Relaxed structures from a DFT study of CH3 adsorbed on a free monolayer of MoS2

They can include metastable forms and reference structures, such as a clean host or a free molecule. Learned potentials proposed many of the starting structures, and made any amorphous part.

A slab (CH3Mo16S32, net moment 1 μB), relaxed in r2SCAN+rVV10 with the first atom held:
52
Lattice="12.6927 0 0 -6.3464 10.9922 0 0 0 20" pbc="T T F"
S 1.587 0.916 5
S 7.951 0.916 4.995
S 11.121 0.921 4.998
S 0.017 3.674 5.002
S 3.182 3.709 4.97
S 6.362 3.666 4.995
S 9.535 3.664 5.001
S -1.562 6.409 5.001
S 1.612 6.418 4.992
S 4.782 6.417 4.998
S 7.952 6.409 4.998
S -3.166 9.147 4.999
S 0.05 9.134 4.971
S 3.196 9.164 4.998
S 6.364 9.162 4.996
S 4.739 0.896 5.067
Mo 0.008 1.84 6.556
Mo 6.392 1.849 6.554
Mo 9.535 1.831 6.555
Mo 3.112 1.937 6.559
Mo -1.57 4.581 6.555
Mo 1.613 4.603 6.555
Mo 4.771 4.585 6.552
Mo 7.947 4.58 6.555
Mo -3.156 7.318 6.556
Mo 0.04 7.327 6.554
Mo 3.193 7.331 6.552
Mo 6.364 7.334 6.552
Mo -1.522 9.958 6.559
Mo -4.752 10.071 6.555
Mo 1.603 10.071 6.552
Mo 4.781 10.076 6.552
S 4.733 0.892 7.971
S 1.578 0.916 8.112
S 7.956 0.914 8.11
S 11.12 0.918 8.109
S 0.016 3.676 8.107
S 3.18 3.72 8.138
S 6.363 3.671 8.11
S 9.537 3.666 8.107
S -1.561 6.407 8.107
S 1.614 6.42 8.114
S 4.781 6.419 8.106
S 7.949 6.41 8.109
S -3.17 9.139 8.112
S 0.058 9.126 8.137
S 3.197 9.163 8.105
S 6.361 9.16 8.109
C 4.765 0.91 9.764
H 3.892 0.359 10.11
H 5.687 0.429 10.084
H 4.729 1.949 10.085

A slab (CH3Mo16S32, net moment 1 μB), relaxed in r2SCAN+rVV10 with the first atom held:
52
Lattice="12.6927 0 0 -6.3464 10.9922 0 0 0 20" pbc="T T F"
S 1.587 0.916 5
S 4.719 0.921 5.021
S 7.852 0.916 5
S -0.032 3.693 5.029
S 3.14 3.674 5.031
S 6.299 3.674 5.031
S 9.473 3.693 5.029
S -1.626 6.426 5.026
S 1.552 6.427 5.028
S 4.72 6.428 5.031
S 7.889 6.426 5.027
S -3.212 9.168 5.027
S -0.041 9.168 5.027
S 3.132 9.175 5.025
S 6.308 9.174 5.025
S 11.066 0.974 5.096
Mo 3.146 1.828 6.584
Mo 6.292 1.828 6.584
Mo 0.088 1.863 6.588
Mo 9.351 1.863 6.588
Mo -1.626 4.606 6.584
Mo 1.557 4.6 6.585
Mo 4.72 4.595 6.584
Mo 7.883 4.599 6.585
Mo -3.21 7.339 6.582
Mo -0.043 7.34 6.582
Mo 3.132 7.346 6.585
Mo 6.308 7.345 6.584
Mo -4.794 10.094 6.582
Mo -1.627 10.087 6.581
Mo 1.541 10.093 6.582
Mo 4.72 10.058 6.583
S 11.066 0.981 8
S 4.719 0.918 8.143
S -0.028 3.702 8.141
S 3.143 3.674 8.136
S 6.297 3.674 8.136
S 9.469 3.701 8.142
S -1.626 6.429 8.139
S 1.549 6.429 8.138
S 4.72 6.426 8.137
S 7.891 6.428 8.138
S -3.211 9.168 8.135
S -0.042 9.168 8.135
S 3.128 9.172 8.14
S 6.312 9.171 8.139
S 1.598 0.912 8.168
S 7.841 0.912 8.166
C 11.067 0.944 9.793
H 11.892 0.309 10.112
H 10.109 0.54 10.117
H 11.201 1.968 10.14

A slab (CH3Mo16S32, net moment 1 μB), relaxed in r2SCAN+rVV10 with the first atom held:
52
Lattice="12.6927 0 0 -6.3464 10.9922 0 0 0 20" pbc="T T F"
S 1.587 0.916 5
S 4.76 0.916 4.999
S 7.933 0.916 4.999
S 11.107 0.916 5
S 0 3.664 4.999
S 3.174 3.664 4.999
S 6.347 3.664 4.999
S 9.52 3.664 4.999
S -1.586 6.413 4.999
S 1.586 6.413 4.999
S 4.76 6.412 4.999
S 7.933 6.412 4.999
S -3.173 9.161 4.999
S 0 9.16 4.999
S 3.174 9.161 4.999
S 6.347 9.161 5
Mo 0.001 1.832 6.555
Mo 3.174 1.832 6.555
Mo 6.347 1.832 6.555
Mo 9.52 1.832 6.555
Mo -1.586 4.581 6.554
Mo 1.587 4.581 6.554
Mo 4.76 4.58 6.555
Mo 7.933 4.58 6.555
Mo -3.172 7.328 6.554
Mo 0 7.328 6.556
Mo 3.173 7.328 6.554
Mo 6.347 7.328 6.555
Mo -4.759 10.076 6.555
Mo -1.586 10.076 6.554
Mo 1.587 10.076 6.554
Mo 4.76 10.076 6.555
S 1.587 0.916 8.111
S 4.761 0.916 8.11
S 7.933 0.916 8.11
S 11.106 0.916 8.11
S 0 3.665 8.11
S 3.174 3.665 8.11
S 6.347 3.664 8.11
S 9.52 3.665 8.11
S -1.587 6.412 8.109
S 1.587 6.412 8.11
S 4.76 6.412 8.11
S 7.934 6.412 8.11
S -3.172 9.16 8.11
S 0 9.161 8.11
S 3.173 9.16 8.11
S 6.347 9.16 8.111
H -0.014 6.255 11.137
C -0.021 7.333 11.116
H -0.96 7.866 11.137
H 0.909 7.879 11.133
